Relaxed structures from a DFT study of the reaction C2H4(g) → C2H4* (addition to dangling bonds; one C atom bonds to each site) at two neighbouring rebonded atoms at a step's foot (bare Si and bare Si) on otherwise H-covered Si(001)-2×1 with rebonded SB steps

They can include metastable forms and reference structures, such as a clean host or a free molecule. Learned potentials proposed many of the starting structures, and made any amorphous part.

A slab (H90Si204), relaxed in r2SCAN+rVV10 with the first 128 atoms held:
294
Lattice="15.3748 0 0 0 30.7495 0 0 0 22.5" pbc="T T F"
H 1.922 0.789 6
H 5.766 0.789 6
H 9.609 0.789 6
H 13.453 0.789 6
H 1.922 3.055 6
H 5.766 3.055 6
H 9.609 3.055 6
H 13.453 3.055 6
H 1.922 4.633 6
H 5.766 4.633 6
H 9.609 4.633 6
H 13.453 4.633 6
H 1.922 6.899 6
H 5.766 6.899 6
H 9.609 6.899 6
H 13.453 6.899 6
H 1.922 8.476 6
H 5.766 8.476 6
H 9.609 8.476 6
H 13.453 8.476 6
H 1.922 10.742 6
H 5.766 10.742 6
H 9.609 10.742 6
H 13.453 10.742 6
H 1.922 12.32 6
H 5.766 12.32 6
H 9.609 12.32 6
H 13.453 12.32 6
H 1.922 14.586 6
H 5.766 14.586 6
H 9.609 14.586 6
H 13.453 14.586 6
H 1.922 16.164 6
H 5.766 16.164 6
H 9.609 16.164 6
H 13.453 16.164 6
H 1.922 18.43 6
H 5.766 18.43 6
H 9.609 18.43 6
H 13.453 18.43 6
H 1.922 20.007 6
H 5.766 20.007 6
H 9.609 20.007 6
H 13.453 20.007 6
H 1.922 22.273 6
H 5.766 22.273 6
H 9.609 22.273 6
H 13.453 22.273 6
H 1.922 23.851 6
H 5.766 23.851 6
H 9.609 23.851 6
H 13.453 23.851 6
H 1.922 26.117 6
H 5.766 26.117 6
H 9.609 26.117 6
H 13.453 26.117 6
H 1.922 27.695 6
H 5.766 27.695 6
H 9.609 27.695 6
H 13.453 27.695 6
H 1.922 29.961 6
H 5.766 29.961 6
H 9.609 29.961 6
H 13.453 29.961 6
Si 1.922 1.922 6.968
Si 5.766 1.922 6.968
Si 9.609 1.922 6.968
Si 13.453 1.922 6.968
Si 1.922 5.766 6.968
Si 5.766 5.766 6.968
Si 9.609 5.766 6.968
Si 13.453 5.766 6.968
Si 1.922 9.609 6.968
Si 5.766 9.609 6.968
Si 9.609 9.609 6.968
Si 13.453 9.609 6.968
Si 1.922 13.453 6.968
Si 5.766 13.453 6.968
Si 9.609 13.453 6.968
Si 13.453 13.453 6.968
Si 1.922 17.297 6.968
Si 5.766 17.297 6.968
Si 9.609 17.297 6.968
Si 13.453 17.297 6.968
Si 1.922 21.14 6.968
Si 5.766 21.14 6.968
Si 9.609 21.14 6.968
Si 13.453 21.14 6.968
Si 1.922 24.984 6.968
Si 5.766 24.984 6.968
Si 9.609 24.984 6.968
Si 13.453 24.984 6.968
Si 1.922 28.828 6.968
Si 5.766 28.828 6.968
Si 9.609 28.828 6.968
Si 13.453 28.828 6.968
Si 0 1.922 8.327
Si 3.844 1.922 8.327
Si 7.687 1.922 8.327
Si 11.531 1.922 8.327
Si 0 5.766 8.327
Si 3.844 5.766 8.327
Si 7.687 5.766 8.327
Si 11.531 5.766 8.327
Si 0 9.609 8.327
Si 3.844 9.609 8.327
Si 7.687 9.609 8.327
Si 11.531 9.609 8.327
Si 0 13.453 8.327
Si 3.844 13.453 8.327
Si 7.687 13.453 8.327
Si 11.531 13.453 8.327
Si 0 17.297 8.327
Si 3.844 17.297 8.327
Si 7.687 17.297 8.327
Si 11.531 17.297 8.327
Si 0 21.14 8.327
Si 3.844 21.14 8.327
Si 7.687 21.14 8.327
Si 11.531 21.14 8.327
Si 0 24.984 8.327
Si 3.844 24.984 8.327
Si 7.687 24.984 8.327
Si 11.531 24.984 8.327
Si 0 28.828 8.327
Si 3.844 28.828 8.327
Si 7.687 28.828 8.327
Si 11.531 28.828 8.327
Si 0 3.844 9.629
Si 3.843 3.844 9.63
Si 7.689 3.843 9.63
Si 11.533 3.843 9.629
Si 3.848 11.526 9.61
Si 7.682 11.526 9.62
Si 11.54 11.518 9.635
Si 15.344 11.529 9.611
Si 3.863 26.911 9.616
Si 7.668 26.911 9.616
Si 11.551 26.911 9.615
Si 15.355 26.911 9.615
Si 3.864 15.382 9.666
Si 7.664 15.381 9.667
Si 11.561 15.383 9.668
Si 15.346 15.381 9.667
Si 3.877 19.219 9.711
Si 7.655 19.219 9.711
Si 11.566 19.219 9.71
Si 15.342 19.219 9.71
Si 3.869 23.057 9.669
Si 7.663 23.057 9.669
Si 11.556 23.057 9.668
Si 15.35 23.057 9.668
Si 3.839 7.714 9.787
Si 7.697 7.718 9.792
Si 11.545 7.715 9.793
Si 15.369 7.718 9.796
Si 3.846 30.719 9.795
Si 7.686 30.719 9.795
Si 11.533 30.719 9.794
Si 15.373 30.719 9.794
Si 1.921 3.844 10.944
Si 5.766 3.841 10.943
Si 9.612 3.841 10.942
Si 13.454 3.847 10.946
Si 1.911 11.497 10.867
Si 9.593 11.495 10.931
Si 5.768 11.598 10.936
Si 9.613 15.392 10.948
Si 1.922 26.94 10.869
Si 9.609 26.941 10.869
Si 13.449 11.572 10.961
Si 1.918 15.382 10.952
Si 1.921 19.219 11.006
Si 9.611 19.222 11.005
Si 1.922 23.056 10.953
Si 9.61 23.058 10.952
Si 5.766 26.858 10.958
Si 13.453 26.858 10.958
Si 5.763 15.443 11.063
Si 13.453 15.421 11.078
Si 5.766 23.01 11.073
Si 13.453 23.01 11.072
Si 1.922 7.758 11.233
Si 5.767 7.756 11.219
Si 9.622 7.75 11.232
Si 5.766 19.222 11.174
Si 13.454 19.218 11.174
Si 1.922 30.68 11.234
Si 5.766 30.659 11.245
Si 9.61 30.679 11.234
Si 13.453 30.66 11.245
Si 13.457 7.797 11.254
Si 1.911 13.394 12.158
Si 9.648 13.422 12.174
Si 1.922 25.043 12.161
Si 9.61 25.044 12.161
Si 5.752 13.486 12.324
Si 13.438 13.462 12.341
Si 1.92 17.269 12.303
Si 9.615 17.275 12.305
Si 1.922 21.168 12.304
Si 9.61 21.171 12.303
Si 5.766 24.967 12.338
Si 13.453 24.967 12.337
Si 1.922 2.01 12.428
Si 5.766 2.003 12.427
Si 9.612 2.009 12.429
Si 13.454 2.005 12.425
Si 1.921 5.678 12.427
Si 5.766 5.679 12.427
Si 9.616 5.673 12.427
Si 13.454 5.693 12.422
Si 1.922 9.849 12.524
Si 5.748 9.852 12.517
Si 1.922 28.588 12.525
Si 9.609 28.588 12.525
Si 9.764 9.79 12.605
Si 13.406 9.893 12.569
Si 5.765 17.277 12.558
Si 13.453 17.271 12.554
Si 5.766 21.167 12.556
Si 13.453 21.165 12.555
Si 5.766 28.558 12.56
Si 13.453 28.558 12.559
Si 7.769 10.726 13.364
Si 7.753 13.203 13.53
Si -0.001 2.641 13.641
Si 3.846 2.638 13.641
Si 7.688 2.64 13.64
Si 11.535 2.64 13.642
Si 3.844 5.049 13.641
Si 7.69 5.052 13.639
Si 11.539 5.051 13.642
Si 15.371 5.052 13.64
Si 0.053 13.123 13.565
Si 3.776 13.143 13.56
Si 11.476 13.099 13.599
Si 0.062 25.303 13.567
Si 3.781 25.303 13.567
Si 7.75 25.304 13.567
Si 11.469 25.305 13.567
Si 0.008 10.619 13.727
Si 3.827 10.649 13.726
Si 0.024 27.802 13.736
Si 3.82 27.802 13.736
Si 7.711 27.803 13.736
Si 11.508 27.803 13.736
Si 0.114 17.179 13.803
Si 3.726 17.182 13.803
Si 7.807 17.189 13.802
Si 11.419 17.183 13.807
Si 0.115 21.256 13.803
Si 3.728 21.257 13.804
Si 7.804 21.259 13.803
Si 11.417 21.259 13.803
Si 11.565 10.545 14.002
Si 0.705 15.06 14.895
Si 3.127 15.071 14.9
Si 8.424 15.092 14.915
Si 10.846 15.062 14.895
Si 0.711 23.369 14.9
Si 3.132 23.37 14.901
Si 8.4 23.372 14.901
Si 10.821 23.372 14.9
H 0 2.114 15.039
H 3.845 2.113 15.039
H 7.688 2.117 15.039
H 11.533 2.111 15.039
H 0.001 5.577 15.038
H 3.847 5.577 15.038
H 7.688 5.579 15.036
H 11.532 5.579 15.039
Si 0.713 19.217 14.979
Si 3.128 19.219 14.981
Si 8.406 19.225 14.982
Si 10.821 19.222 14.979
H 0.041 10.14 15.141
H 3.847 10.147 15.131
H 0.04 28.293 15.146
H 3.804 28.293 15.146
H 7.727 28.294 15.146
H 11.492 28.294 15.146
H 0.227 15.066 16.31
H 3.616 15.064 16.312
H 7.915 15.07 16.319
H 11.312 15.086 16.315
H 0.227 23.369 16.313
H 3.616 23.369 16.314
H 7.915 23.37 16.314
H 11.305 23.371 16.313
H 0.221 19.218 16.39
H 3.622 19.218 16.39
H 7.91 19.222 16.391
H 11.313 19.224 16.39

A slab (H90Si204), relaxed in r2SCAN+rVV10 with the first 128 atoms held:
294
Lattice="15.3748 0 0 0 30.7495 0 0 0 22.5" pbc="T T F"
H 1.922 0.789 6
H 5.766 0.789 6
H 9.609 0.789 6
H 13.453 0.789 6
H 1.922 3.055 6
H 5.766 3.055 6
H 9.609 3.055 6
H 13.453 3.055 6
H 1.922 4.633 6
H 5.766 4.633 6
H 9.609 4.633 6
H 13.453 4.633 6
H 1.922 6.899 6
H 5.766 6.899 6
H 9.609 6.899 6
H 13.453 6.899 6
H 1.922 8.476 6
H 5.766 8.476 6
H 9.609 8.476 6
H 13.453 8.476 6
H 1.922 10.742 6
H 5.766 10.742 6
H 9.609 10.742 6
H 13.453 10.742 6
H 1.922 12.32 6
H 5.766 12.32 6
H 9.609 12.32 6
H 13.453 12.32 6
H 1.922 14.586 6
H 5.766 14.586 6
H 9.609 14.586 6
H 13.453 14.586 6
H 1.922 16.164 6
H 5.766 16.164 6
H 9.609 16.164 6
H 13.453 16.164 6
H 1.922 18.43 6
H 5.766 18.43 6
H 9.609 18.43 6
H 13.453 18.43 6
H 1.922 20.007 6
H 5.766 20.007 6
H 9.609 20.007 6
H 13.453 20.007 6
H 1.922 22.273 6
H 5.766 22.273 6
H 9.609 22.273 6
H 13.453 22.273 6
H 1.922 23.851 6
H 5.766 23.851 6
H 9.609 23.851 6
H 13.453 23.851 6
H 1.922 26.117 6
H 5.766 26.117 6
H 9.609 26.117 6
H 13.453 26.117 6
H 1.922 27.695 6
H 5.766 27.695 6
H 9.609 27.695 6
H 13.453 27.695 6
H 1.922 29.961 6
H 5.766 29.961 6
H 9.609 29.961 6
H 13.453 29.961 6
Si 1.922 1.922 6.968
Si 5.766 1.922 6.968
Si 9.609 1.922 6.968
Si 13.453 1.922 6.968
Si 1.922 5.766 6.968
Si 5.766 5.766 6.968
Si 9.609 5.766 6.968
Si 13.453 5.766 6.968
Si 1.922 9.609 6.968
Si 5.766 9.609 6.968
Si 9.609 9.609 6.968
Si 13.453 9.609 6.968
Si 1.922 13.453 6.968
Si 5.766 13.453 6.968
Si 9.609 13.453 6.968
Si 13.453 13.453 6.968
Si 1.922 17.297 6.968
Si 5.766 17.297 6.968
Si 9.609 17.297 6.968
Si 13.453 17.297 6.968
Si 1.922 21.14 6.968
Si 5.766 21.14 6.968
Si 9.609 21.14 6.968
Si 13.453 21.14 6.968
Si 1.922 24.984 6.968
Si 5.766 24.984 6.968
Si 9.609 24.984 6.968
Si 13.453 24.984 6.968
Si 1.922 28.828 6.968
Si 5.766 28.828 6.968
Si 9.609 28.828 6.968
Si 13.453 28.828 6.968
Si 0 1.922 8.327
Si 3.844 1.922 8.327
Si 7.687 1.922 8.327
Si 11.531 1.922 8.327
Si 0 5.766 8.327
Si 3.844 5.766 8.327
Si 7.687 5.766 8.327
Si 11.531 5.766 8.327
Si 0 9.609 8.327
Si 3.844 9.609 8.327
Si 7.687 9.609 8.327
Si 11.531 9.609 8.327
Si 0 13.453 8.327
Si 3.844 13.453 8.327
Si 7.687 13.453 8.327
Si 11.531 13.453 8.327
Si 0 17.297 8.327
Si 3.844 17.297 8.327
Si 7.687 17.297 8.327
Si 11.531 17.297 8.327
Si 0 21.14 8.327
Si 3.844 21.14 8.327
Si 7.687 21.14 8.327
Si 11.531 21.14 8.327
Si 0 24.984 8.327
Si 3.844 24.984 8.327
Si 7.687 24.984 8.327
Si 11.531 24.984 8.327
Si 0 28.828 8.327
Si 3.844 28.828 8.327
Si 7.687 28.828 8.327
Si 11.531 28.828 8.327
Si 0 3.844 9.63
Si 3.844 3.844 9.63
Si 7.687 3.843 9.63
Si 11.531 3.843 9.63
Si 3.863 11.527 9.614
Si 7.67 11.525 9.621
Si 11.548 11.525 9.621
Si 15.356 11.527 9.614
Si 3.863 26.911 9.616
Si 7.668 26.911 9.616
Si 11.551 26.911 9.616
Si 15.355 26.911 9.616
Si 3.868 15.381 9.667
Si 7.661 15.381 9.668
Si 11.557 15.381 9.668
Si 15.351 15.381 9.667
Si 3.877 19.218 9.71
Si 7.654 19.219 9.71
Si 11.564 19.219 9.71
Si 15.342 19.218 9.71
Si 3.868 23.057 9.669
Si 7.662 23.057 9.669
Si 11.556 23.057 9.669
Si 15.35 23.057 9.669
Si -0.001 7.717 9.793
Si 3.845 7.717 9.793
Si 7.685 7.717 9.794
Si 11.533 7.717 9.794
Si 3.846 30.719 9.794
Si 7.685 30.719 9.794
Si 11.533 30.719 9.794
Si 15.373 30.719 9.794
Si 1.922 3.843 10.944
Si 5.766 3.843 10.944
Si 9.609 3.842 10.944
Si 13.453 3.843 10.944
Si 1.922 11.497 10.867
Si 9.609 11.491 10.887
Si 1.922 26.94 10.869
Si 9.609 26.94 10.869
Si 5.767 11.579 10.958
Si 13.452 11.579 10.958
Si 1.922 15.381 10.953
Si 9.609 15.385 10.95
Si 1.922 19.218 11.006
Si 9.609 19.22 11.005
Si 1.922 23.056 10.953
Si 9.609 23.057 10.952
Si 5.766 26.857 10.958
Si 13.453 26.857 10.958
Si 5.764 15.43 11.072
Si 13.455 15.43 11.072
Si 5.765 23.009 11.073
Si 13.453 23.009 11.073
Si 1.922 7.757 11.234
Si 5.765 7.775 11.242
Si 9.609 7.753 11.233
Si 13.454 7.775 11.242
Si 5.765 19.219 11.174
Si 13.453 19.219 11.174
Si 1.922 30.679 11.234
Si 5.765 30.659 11.245
Si 9.609 30.679 11.234
Si 13.453 30.659 11.245
Si 1.922 13.393 12.16
Si 9.609 13.4 12.161
Si 1.922 25.043 12.161
Si 9.609 25.043 12.161
Si 5.76 13.472 12.336
Si 13.459 13.472 12.336
Si 1.922 17.269 12.303
Si 9.609 17.271 12.304
Si 1.922 21.168 12.303
Si 9.609 21.169 12.303
Si 5.766 24.967 12.338
Si 13.453 24.967 12.338
Si 1.922 2.009 12.428
Si 5.765 2.003 12.426
Si 9.609 2.008 12.428
Si 13.453 2.003 12.426
Si 1.922 5.677 12.428
Si 5.766 5.683 12.426
Si 9.609 5.674 12.428
Si 13.453 5.683 12.426
Si 1.922 9.849 12.523
Si 9.609 9.826 12.546
Si 1.922 28.588 12.525
Si 9.609 28.588 12.525
Si 5.761 9.871 12.556
Si 13.457 9.871 12.556
Si 5.765 17.273 12.556
Si 13.453 17.273 12.556
Si 5.765 21.165 12.555
Si 13.453 21.165 12.555
Si 5.765 28.558 12.559
Si 13.453 28.558 12.559
Si -0.001 2.638 13.641
Si 3.845 2.638 13.641
Si 7.686 2.637 13.641
Si 11.533 2.637 13.641
Si -0.001 5.049 13.641
Si 3.845 5.049 13.641
Si 7.686 5.048 13.642
Si 11.533 5.048 13.642
Si 0.064 13.132 13.567
Si 3.779 13.132 13.567
Si 7.747 13.15 13.559
Si 11.472 13.15 13.559
Si 0.062 25.303 13.567
Si 3.781 25.303 13.567
Si 7.75 25.303 13.567
Si 11.469 25.303 13.567
Si 0.025 10.632 13.734
Si 3.819 10.632 13.734
Si 7.703 10.65 13.7
Si 11.515 10.65 13.7
Si 0.024 27.802 13.736
Si 3.82 27.802 13.736
Si 7.711 27.802 13.736
Si 11.507 27.802 13.736
Si 0.116 17.181 13.803
Si 3.728 17.181 13.803
Si 7.803 17.184 13.803
Si 11.416 17.184 13.803
Si 0.116 21.256 13.803
Si 3.728 21.256 13.803
Si 7.803 21.258 13.803
Si 11.416 21.258 13.803
Si 0.712 15.067 14.9
Si 3.132 15.067 14.9
Si 8.399 15.073 14.902
Si 10.82 15.073 14.902
Si 0.712 23.369 14.9
Si 3.132 23.369 14.9
Si 8.399 23.37 14.9
Si 10.819 23.37 14.9
H 0 2.111 15.039
H 3.844 2.111 15.039
H 7.687 2.11 15.039
H 11.532 2.11 15.039
H -0.001 5.575 15.039
H 3.845 5.575 15.039
H 7.687 5.574 15.039
H 11.532 5.574 15.039
Si 0.715 19.218 14.98
Si 3.129 19.218 14.98
Si 8.402 19.221 14.98
Si 10.817 19.221 14.98
H 0.041 10.141 15.144
H 3.803 10.142 15.144
H 0.039 28.294 15.146
H 3.804 28.294 15.146
H 7.727 28.294 15.146
H 11.492 28.294 15.146
H 0.227 15.067 16.313
H 3.616 15.067 16.313
H 7.912 15.072 16.315
H 11.306 15.072 16.315
H 0.227 23.369 16.313
H 3.616 23.369 16.313
H 7.915 23.369 16.313
H 11.304 23.369 16.313
H 0.221 19.219 16.39
H 3.623 19.219 16.39
H 7.908 19.221 16.39
H 11.311 19.22 16.39

A slab (H90Si204), relaxed in r2SCAN+rVV10 with the first 128 atoms held:
294
Lattice="15.3748 0 0 0 30.7495 0 0 0 25" pbc="T T F"
H 1.922 0.789 6
H 5.766 0.789 6
H 9.609 0.789 6
H 13.453 0.789 6
H 1.922 3.055 6
H 5.766 3.055 6
H 9.609 3.055 6
H 13.453 3.055 6
H 1.922 4.633 6
H 5.766 4.633 6
H 9.609 4.633 6
H 13.453 4.633 6
H 1.922 6.899 6
H 5.766 6.899 6
H 9.609 6.899 6
H 13.453 6.899 6
H 1.922 8.476 6
H 5.766 8.476 6
H 9.609 8.476 6
H 13.453 8.476 6
H 1.922 10.742 6
H 5.766 10.742 6
H 9.609 10.742 6
H 13.453 10.742 6
H 1.922 12.32 6
H 5.766 12.32 6
H 9.609 12.32 6
H 13.453 12.32 6
H 1.922 14.586 6
H 5.766 14.586 6
H 9.609 14.586 6
H 13.453 14.586 6
H 1.922 16.164 6
H 5.766 16.164 6
H 9.609 16.164 6
H 13.453 16.164 6
H 1.922 18.43 6
H 5.766 18.43 6
H 9.609 18.43 6
H 13.453 18.43 6
H 1.922 20.007 6
H 5.766 20.007 6
H 9.609 20.007 6
H 13.453 20.007 6
H 1.922 22.273 6
H 5.766 22.273 6
H 9.609 22.273 6
H 13.453 22.273 6
H 1.922 23.851 6
H 5.766 23.851 6
H 9.609 23.851 6
H 13.453 23.851 6
H 1.922 26.117 6
H 5.766 26.117 6
H 9.609 26.117 6
H 13.453 26.117 6
H 1.922 27.695 6
H 5.766 27.695 6
H 9.609 27.695 6
H 13.453 27.695 6
H 1.922 29.961 6
H 5.766 29.961 6
H 9.609 29.961 6
H 13.453 29.961 6
Si 1.922 1.922 6.968
Si 5.766 1.922 6.968
Si 9.609 1.922 6.968
Si 13.453 1.922 6.968
Si 1.922 5.766 6.968
Si 5.766 5.766 6.968
Si 9.609 5.766 6.968
Si 13.453 5.766 6.968
Si 1.922 9.609 6.968
Si 5.766 9.609 6.968
Si 9.609 9.609 6.968
Si 13.453 9.609 6.968
Si 1.922 13.453 6.968
Si 5.766 13.453 6.968
Si 9.609 13.453 6.968
Si 13.453 13.453 6.968
Si 1.922 17.297 6.968
Si 5.766 17.297 6.968
Si 9.609 17.297 6.968
Si 13.453 17.297 6.968
Si 1.922 21.14 6.968
Si 5.766 21.14 6.968
Si 9.609 21.14 6.968
Si 13.453 21.14 6.968
Si 1.922 24.984 6.968
Si 5.766 24.984 6.968
Si 9.609 24.984 6.968
Si 13.453 24.984 6.968
Si 1.922 28.828 6.968
Si 5.766 28.828 6.968
Si 9.609 28.828 6.968
Si 13.453 28.828 6.968
Si 0 1.922 8.327
Si 3.844 1.922 8.327
Si 7.687 1.922 8.327
Si 11.531 1.922 8.327
Si 0 5.766 8.327
Si 3.844 5.766 8.327
Si 7.687 5.766 8.327
Si 11.531 5.766 8.327
Si 0 9.609 8.327
Si 3.844 9.609 8.327
Si 7.687 9.609 8.327
Si 11.531 9.609 8.327
Si 0 13.453 8.327
Si 3.844 13.453 8.327
Si 7.687 13.453 8.327
Si 11.531 13.453 8.327
Si 0 17.297 8.327
Si 3.844 17.297 8.327
Si 7.687 17.297 8.327
Si 11.531 17.297 8.327
Si 0 21.14 8.327
Si 3.844 21.14 8.327
Si 7.687 21.14 8.327
Si 11.531 21.14 8.327
Si 0 24.984 8.327
Si 3.844 24.984 8.327
Si 7.687 24.984 8.327
Si 11.531 24.984 8.327
Si 0 28.828 8.327
Si 3.844 28.828 8.327
Si 7.687 28.828 8.327
Si 11.531 28.828 8.327
Si 0 3.844 9.629
Si 3.843 3.844 9.63
Si 7.689 3.843 9.63
Si 11.533 3.843 9.629
Si 3.848 11.526 9.61
Si 7.682 11.526 9.62
Si 11.54 11.518 9.635
Si 15.344 11.529 9.611
Si 3.863 26.911 9.616
Si 7.668 26.911 9.616
Si 11.551 26.911 9.615
Si 15.355 26.911 9.615
Si 3.864 15.382 9.666
Si 7.664 15.381 9.667
Si 11.561 15.383 9.668
Si 15.346 15.381 9.667
Si 3.877 19.219 9.711
Si 7.655 19.219 9.711
Si 11.566 19.219 9.71
Si 15.342 19.219 9.71
Si 3.869 23.057 9.669
Si 7.663 23.057 9.669
Si 11.556 23.057 9.668
Si 15.35 23.057 9.668
Si 3.839 7.714 9.787
Si 7.697 7.718 9.792
Si 11.545 7.715 9.793
Si 15.369 7.718 9.796
Si 3.846 30.719 9.795
Si 7.686 30.719 9.795
Si 11.533 30.719 9.794
Si 15.373 30.719 9.794
Si 1.921 3.844 10.944
Si 5.766 3.841 10.943
Si 9.612 3.841 10.942
Si 13.454 3.847 10.946
Si 1.911 11.497 10.867
Si 9.593 11.495 10.931
Si 5.768 11.597 10.936
Si 9.613 15.392 10.948
Si 1.922 26.94 10.869
Si 9.609 26.941 10.869
Si 13.449 11.572 10.961
Si 1.918 15.382 10.952
Si 1.921 19.219 11.006
Si 9.611 19.222 11.005
Si 1.922 23.056 10.953
Si 9.61 23.058 10.952
Si 5.766 26.858 10.958
Si 13.453 26.858 10.958
Si 5.763 15.443 11.063
Si 13.453 15.421 11.078
Si 5.766 23.01 11.073
Si 13.453 23.009 11.072
Si 1.922 7.758 11.233
Si 5.767 7.756 11.219
Si 9.622 7.75 11.232
Si 5.766 19.222 11.174
Si 13.454 19.218 11.174
Si 1.922 30.68 11.234
Si 5.766 30.659 11.245
Si 9.61 30.679 11.234
Si 13.453 30.66 11.245
Si 13.457 7.797 11.254
Si 1.911 13.394 12.158
Si 9.648 13.422 12.174
Si 1.922 25.043 12.161
Si 9.61 25.044 12.161
Si 5.752 13.486 12.324
Si 13.438 13.462 12.341
Si 1.92 17.269 12.303
Si 9.615 17.275 12.305
Si 1.922 21.168 12.304
Si 9.61 21.171 12.303
Si 5.766 24.967 12.338
Si 13.453 24.967 12.337
Si 1.922 2.01 12.428
Si 5.766 2.003 12.427
Si 9.612 2.009 12.429
Si 13.454 2.005 12.425
Si 1.921 5.678 12.427
Si 5.766 5.679 12.427
Si 9.616 5.673 12.427
Si 13.454 5.693 12.422
Si 1.922 9.849 12.524
Si 5.748 9.852 12.517
Si 1.922 28.588 12.525
Si 9.609 28.588 12.525
Si 9.764 9.79 12.605
Si 13.406 9.893 12.569
Si 5.765 17.277 12.558
Si 13.453 17.271 12.554
Si 5.766 21.167 12.556
Si 13.453 21.165 12.555
Si 5.766 28.558 12.56
Si 13.453 28.558 12.559
Si 7.769 10.726 13.364
Si 7.753 13.203 13.53
Si -0.001 2.641 13.641
Si 3.846 2.638 13.641
Si 7.688 2.64 13.64
Si 11.535 2.64 13.642
Si 3.844 5.049 13.641
Si 7.69 5.052 13.639
Si 11.539 5.051 13.642
Si 15.371 5.052 13.64
Si 0.053 13.123 13.565
Si 3.776 13.143 13.56
Si 11.476 13.099 13.599
Si 0.062 25.303 13.567
Si 3.781 25.303 13.567
Si 7.75 25.304 13.567
Si 11.469 25.305 13.567
Si 0.008 10.619 13.727
Si 3.827 10.649 13.726
Si 0.024 27.802 13.736
Si 3.82 27.802 13.736
Si 7.711 27.803 13.736
Si 11.508 27.803 13.736
Si 0.114 17.179 13.803
Si 3.726 17.182 13.803
Si 7.807 17.189 13.802
Si 11.419 17.183 13.807
Si 0.115 21.256 13.803
Si 3.728 21.257 13.804
Si 7.804 21.259 13.803
Si 11.417 21.259 13.803
Si 11.565 10.545 14.002
Si 0.705 15.06 14.895
Si 3.127 15.071 14.9
Si 8.424 15.092 14.915
Si 10.846 15.062 14.895
Si 0.711 23.369 14.9
Si 3.132 23.37 14.901
Si 8.4 23.372 14.901
Si 10.821 23.372 14.9
H 0 2.114 15.039
H 3.845 2.113 15.039
H 7.688 2.117 15.039
H 11.533 2.111 15.039
H 0.001 5.577 15.038
H 3.847 5.577 15.038
H 7.688 5.579 15.036
H 11.532 5.579 15.039
Si 0.713 19.217 14.979
Si 3.128 19.219 14.981
Si 8.406 19.225 14.982
Si 10.821 19.222 14.979
H 0.041 10.14 15.141
H 3.847 10.147 15.131
H 0.04 28.293 15.146
H 3.804 28.293 15.146
H 7.727 28.294 15.146
H 11.492 28.294 15.146
H 0.227 15.066 16.31
H 3.616 15.064 16.312
H 7.915 15.07 16.319
H 11.312 15.086 16.315
H 0.227 23.369 16.313
H 3.616 23.369 16.314
H 7.915 23.37 16.314
H 11.305 23.371 16.313
H 0.221 19.218 16.39
H 3.622 19.218 16.39
H 7.91 19.222 16.391
H 11.313 19.224 16.39
